Relaxed surfaces of TlGaSi2O6 (P1)

Miller indices refer to the conventional cell with roughly a = 8.8 Å, b = 5.2 Å, c = 7.7 Å, alpha = 90.0°, beta = 114.0°, gamma = 90.0°. A slab's termination, or an adsorbate's site, needn't be the most stable one. Unless it was free, the lattice is the bulk crystal's, which may come from another functional.

A (100) slab (4 Ga, 24 O, 8 Si and 4 Tl atoms), relaxed in r2SCAN with the first 18 atoms held:
40
Lattice="5.0689 0 0 -0.0668 7.535 0 0 0 30.0996" pbc="T T F"
O 1.016 3.958 11.648
Ga 4.294 4.195 11.893
Si 4.366 7.356 11.957
O 3.993 5.889 12.506
O 4.879 0.775 13.185
O 3.73 3.222 13.343
Tl 1.801 4.912 14.103
Si 4.461 2.023 14.156
O 0.756 2.592 14.815
O 3.47 1.408 15.285
Ga 1.952 2.05 16.08
Tl 4.342 6.664 16.165
O 2.353 3.587 16.956
O 1.282 0.661 17.062
O 1.513 5.847 17.996
Si 1.947 4.31 18.322
Si 1.816 7.416 18.356
O 3.481 0.125 18.468
O 3.528 5.032 7.039
Tl 4.759 3.149 7.156
Ga 2.463 5.573 8.264
O 2.257 7.223 8.916
O 1.227 4.432 9.007
O 1.462 1.98 9.926
Si 1.888 0.452 10.242
Si 1.763 3.545 10.251
O 3.35 3.835 10.407
O 0.549 7.247 10.949
O 3.122 0.505 11.31
O 0.682 3.582 19.049
O 3.199 4.406 19.371
O 1.152 0.236 19.778
Ga 4.44 0.632 19.896
Si 4.483 3.703 20.037
O 4.113 2.256 20.62
O 4.964 4.63 21.313
O 3.935 7.096 21.38
Si 0.009 6.112 21.866
Tl 2.125 1.191 22.484
O 1.085 6.5 22.893

A (10-1) slab (4 Ga, 24 O, 8 Si and 4 Tl atoms), relaxed in r2SCAN with the first 16 atoms held:
40
Lattice="5.0689 0 0 -0.0632 8.9652 0 0 0 28.1009" pbc="T T F"
O 1.257 7.593 11.584
Tl 1.608 2.543 12.423
O 0.823 5.169 12.624
Ga 4.1 4.846 12.732
Si 1.559 6.59 12.843
O 3.158 6.384 13.015
Tl 4.085 8.891 13.113
O 3.799 3.561 13.995
O 0.958 7.42 14.106
O 3.147 8.7 15.548
Si 4.173 3.422 15.555
Ga 1.629 7.705 15.783
O 4.619 1.902 15.885
O 0.357 4.402 15.886
O 2.893 3.769 16.484
Si 4.201 0.487 16.59
O 3.752 6.857 7.318
O 3.211 3.141 8.728
Si 4.321 6.723 8.759
O 0.578 7.659 9.068
Ga 1.914 2.097 9.262
O 4.805 5.226 9.289
Si 4.259 3.81 9.77
O 3.171 7.117 9.909
O 0.446 2.778 9.988
O 2.226 0.563 10.07
Si 1.797 7.936 10.057
O 3.544 3.889 11.261
O 1.993 6.26 16.845
Si 1.612 4.697 16.857
O 0.41 8.582 16.858
O 3.462 0.778 18.027
O 1.14 4.35 18.368
Ga 3.957 2.062 19.129
Tl 1.112 7.363 19.127
O 0.568 2.153 19.679
Si 1.34 3.594 19.811
O 2.942 3.235 19.981
O 0.891 4.569 20.973
Tl 3.798 5.298 21.575

A (010) slab (12 Ga, 72 O, 24 Si and 12 Tl atoms), relaxed in r2SCAN with the first 50 atoms held:
120
Lattice="8.8757 0 0 -2.6587 13.7285 0 0 0 29.6049" pbc="T T F"
O 1.661 3.89 12.15
O 4.769 10.754 12.15
O 7.116 6.514 12.268
O 1.348 13.378 12.268
O 3.671 6.576 12.578
O -2.096 13.441 12.578
O 6.858 0.483 12.749
O 1.091 7.348 12.749
O -0.194 2.238 13.016
O 2.915 9.102 13.016
Si 8.367 0.662 13.327
Tl 5.526 4.697 13.342
Si 2.6 7.526 13.327
Tl -0.242 11.562 13.342
Si 0.743 3.506 13.432
Ga -0.367 6.489 13.444
Si 3.852 10.37 13.432
Ga 2.742 13.353 13.444
O -0.197 4.729 13.847
O 2.912 11.593 13.847
O 1.647 3.028 14.689
O 4.755 9.892 14.689
O 8.392 0.398 14.927
O 2.624 7.263 14.927
O 4.963 0.542 14.966
O -0.804 7.407 14.966
O 5.558 6.556 15.264
O -0.209 13.42 15.264
O 3.7 4.473 15.561
O -2.068 11.337 15.561
Tl 6.718 2.258 15.873
Ga 3.845 6.27 15.854
Tl 0.951 9.122 15.873
Ga -1.923 13.134 15.854
Si 3.696 0.451 15.976
Si 2.6 3.364 15.954
Si 6.804 7.315 15.976
Si 5.709 10.228 15.954
O 3.332 1.989 16.394
O 6.441 8.854 16.394
O 1.735 3.905 17.218
O 4.843 10.77 17.218
O 7.19 6.53 17.337
O 1.423 13.394 17.337
O 3.745 6.592 17.646
O -2.022 13.456 17.646
O 6.932 0.499 17.818
O 1.165 7.363 17.818
O -0.12 2.254 18.084
O 2.989 9.118 18.084
O 1.116 13.716 7.123
O 3.913 6.916 7.387
O -2.319 13.41 7.388
Tl -0.399 12.17 7.457
O 1.139 7.232 7.595
Tl 5.876 5.801 7.653
O 6.732 0.802 7.806
O -0.116 2.327 7.91
Si 2.66 7.534 8.066
O 2.756 9.212 8.129
Ga 2.52 13.682 8.147
Si 8.288 0.67 8.153
O 3.099 11.856 8.624
Si 3.545 10.404 8.77
Si 0.561 3.342 8.861
O 0.093 4.816 9.011
Ga 0.521 6.59 9.173
O 1.794 2.884 9.708
O 2.418 7.002 9.694
O 4.746 9.922 9.666
O 8.409 0.568 9.818
O 4.922 0.552 9.924
O -0.857 7.445 9.898
Tl 0.196 10.341 9.929
O 5.456 6.763 10.199
O -0.254 13.482 10.221
O -2.112 11.407 10.525
Tl 6.585 2.192 10.627
O 3.723 4.471 10.575
Ga -1.977 13.249 10.746
Ga 3.787 6.279 10.777
Si 3.666 0.462 10.928
Si 6.772 7.362 10.941
Si 2.687 3.348 11.022
Si 5.718 10.278 10.955
O 6.506 8.932 11.341
O 3.4 1.995 11.484
Tl 0.064 11.147 18.215
Tl 5.932 4.524 18.269
Si 8.446 0.661 18.419
Si 2.663 7.559 18.386
Si 0.814 3.517 18.483
Ga -0.291 6.559 18.525
Si 3.942 10.384 18.521
Ga 2.798 13.386 18.521
O -0.131 4.755 18.928
O 3.039 11.641 18.945
O 1.805 3.056 19.68
O 4.82 9.854 19.776
O -1.695 11.049 19.802
O -0.665 7.6 19.933
O 8.527 0.334 19.993
O 4.65 0.579 19.967
O 2.762 7.218 19.984
Ga 4.133 6.184 20.428
O 5.856 6.508 20.407
O 3.813 4.475 20.744
Si 6.072 10.265 20.746
Ga -2.085 12.681 20.709
Si 3.333 0.778 20.779
O -0.371 13.367 20.974
Si 2.483 3.589 21.079
Si 7.092 7.396 21.081
O 6.534 8.888 21.475
O 3.122 2.124 21.598
Tl 7.848 4.09 21.812
O 5.803 11.517 21.764
O 1.442 4.315 22.023
O -1.156 6.551 22.293
Tl 1.215 6.844 22.553

A (100) slab (16 Ga, 96 O, 32 Si and 16 Tl atoms), relaxed in r2SCAN with the first 76 atoms held:
160
Lattice="7.5353 0 0 0.1797 20.2746 0 0 0 30.5695" pbc="T T F"
O 3.994 4.018 11.648
O 4.039 9.086 11.648
O 4.084 14.155 11.648
O 4.129 19.224 11.648
Ga 4.202 0.738 11.893
Ga 4.246 5.807 11.893
Ga 4.291 10.875 11.893
Ga 4.336 15.944 11.893
Si 7.362 0.637 11.957
Si 7.407 5.706 11.957
Si 7.452 10.775 11.957
Si 7.497 15.843 11.957
O 5.899 1.024 12.506
O 5.943 6.093 12.506
O 5.988 11.161 12.506
O 6.033 16.23 12.506
O 0.777 0.182 13.185
O 0.822 5.251 13.185
O 0.867 10.32 13.185
O 0.912 15.388 13.185
O 3.234 1.311 13.343
O 3.279 6.379 13.343
O 3.324 11.448 13.343
O 3.369 16.517 13.343
Tl 4.941 3.224 14.103
Tl 4.985 8.293 14.103
Tl 5.03 13.361 14.103
Tl 5.075 18.43 14.103
Si 2.029 0.589 14.156
Si 2.074 5.658 14.156
Si 2.118 10.727 14.156
Si 2.163 15.795 14.156
O 2.63 4.289 14.815
O 2.675 9.358 14.815
O 2.72 14.427 14.815
O 2.765 19.495 14.815
O 1.422 1.586 15.285
O 1.467 6.655 15.285
O 1.512 11.723 15.285
O 1.557 16.792 15.285
Ga 2.078 3.099 16.08
Ga 2.123 8.167 16.08
Ga 2.167 13.236 16.08
Ga 2.212 18.305 16.08
Tl 6.671 0.668 16.165
Tl 6.716 5.737 16.165
Tl 6.761 10.805 16.165
Tl 6.805 15.874 16.165
O 3.611 2.684 16.956
O 3.656 7.753 16.956
O 3.701 12.821 16.956
O 3.745 17.89 16.956
O 0.694 3.781 17.062
O 0.739 8.85 17.062
O 0.784 13.918 17.062
O 0.829 18.987 17.062
O 5.879 3.503 17.996
O 5.924 8.572 17.996
O 5.969 13.641 17.996
O 6.013 18.709 17.996
Si 4.337 3.083 18.322
Si 4.382 8.152 18.322
Si 4.427 13.221 18.322
Si 4.472 18.289 18.322
Si 7.444 3.187 18.356
Si 7.489 8.256 18.356
Si 7.534 13.325 18.356
Si 7.579 18.393 18.356
O 0.139 1.586 18.468
O 0.184 6.655 18.468
O 0.229 11.724 18.468
O 0.274 16.792 18.468
O 3.609 4.357 19.015
O 3.654 9.425 19.015
O 3.699 14.494 19.015
O 3.744 19.563 19.015
O 5.08 11.705 7.06
O 5.099 16.69 7.09
Tl 3.2 15.465 7.324
Tl 3.025 10.941 7.549
O 5.626 5.902 7.835
Tl 2.83 0.446 8.131
Tl 2.643 5.772 8.167
Ga 5.725 12.767 8.252
Ga 5.691 17.704 8.332
Ga 5.755 7.512 8.592
O 7.218 3.136 8.749
Ga 5.928 4.375 8.7
O 7.458 7.881 8.84
O 7.393 12.96 8.824
O 4.519 8.756 8.912
O 7.367 18.032 8.863
O 4.26 3.801 8.981
O 4.561 13.962 9.01
O 4.57 19.047 9.007
O 1.965 3.684 9.95
O 2.124 8.621 9.89
O 2.127 13.697 9.885
O 2.155 18.799 9.865
Si 0.434 3.222 10.196
Si 0.583 13.327 10.211
Si 0.601 18.383 10.226
Si 3.508 3.25 10.322
O 3.995 6.742 10.328
Si 0.594 8.269 10.258
Si 3.67 8.365 10.268
Si 3.685 13.412 10.272
O 4.044 16.89 10.347
Si 3.718 18.465 10.289
O 3.667 1.653 10.39
O 3.966 11.804 10.357
O 7.154 4.509 10.831
O 7.346 9.487 10.941
O 7.398 14.6 10.91
O 7.448 19.687 10.901
O 0.431 1.921 11.112
O 0.599 6.928 11.176
O 0.589 12.025 11.184
O 0.656 17.128 11.229
O 4.44 1.734 19.158
O 4.459 6.862 19.285
O 4.549 11.933 19.298
O 4.566 16.987 19.3
O 0.431 3.88 19.669
O 0.293 9.028 19.724
O 0.373 14.087 19.728
O 0.483 19.129 19.689
Ga 0.6 0.624 19.991
Si 3.719 0.587 20.038
Ga 0.503 5.638 20.035
Si 3.61 5.661 20.025
Si 3.809 10.684 20.023
Ga 0.728 10.762 19.959
Si 3.811 15.758 20.03
Ga 0.729 15.893 19.992
O 2.161 6.209 20.377
O 2.271 0.977 20.538
O 2.38 11.16 20.552
O 2.388 16.167 20.587
O 4.707 0.502 21.328
O 4.752 10.189 21.257
O 4.703 15.209 21.293
O 4.336 5.299 21.405
O 7.212 11.14 21.446
O 7.145 16.225 21.405
O 7.265 1.029 21.529
O 5.625 3.095 21.513
O 6.914 5.63 21.467
Si 6.192 10.008 21.918
Si 6.177 15.08 21.871
Si 5.797 1.543 22.003
Si 5.699 4.662 22.018
Tl 1.195 12.959 22.715
O 6.526 13.963 22.869
O 6.446 8.966 23.004
O 5.833 1.442 23.61
O 5.773 4.773 23.614
Tl 0.625 0.656 23.749
Tl 7.456 6.734 23.731
Tl 4.933 3.137 25.043
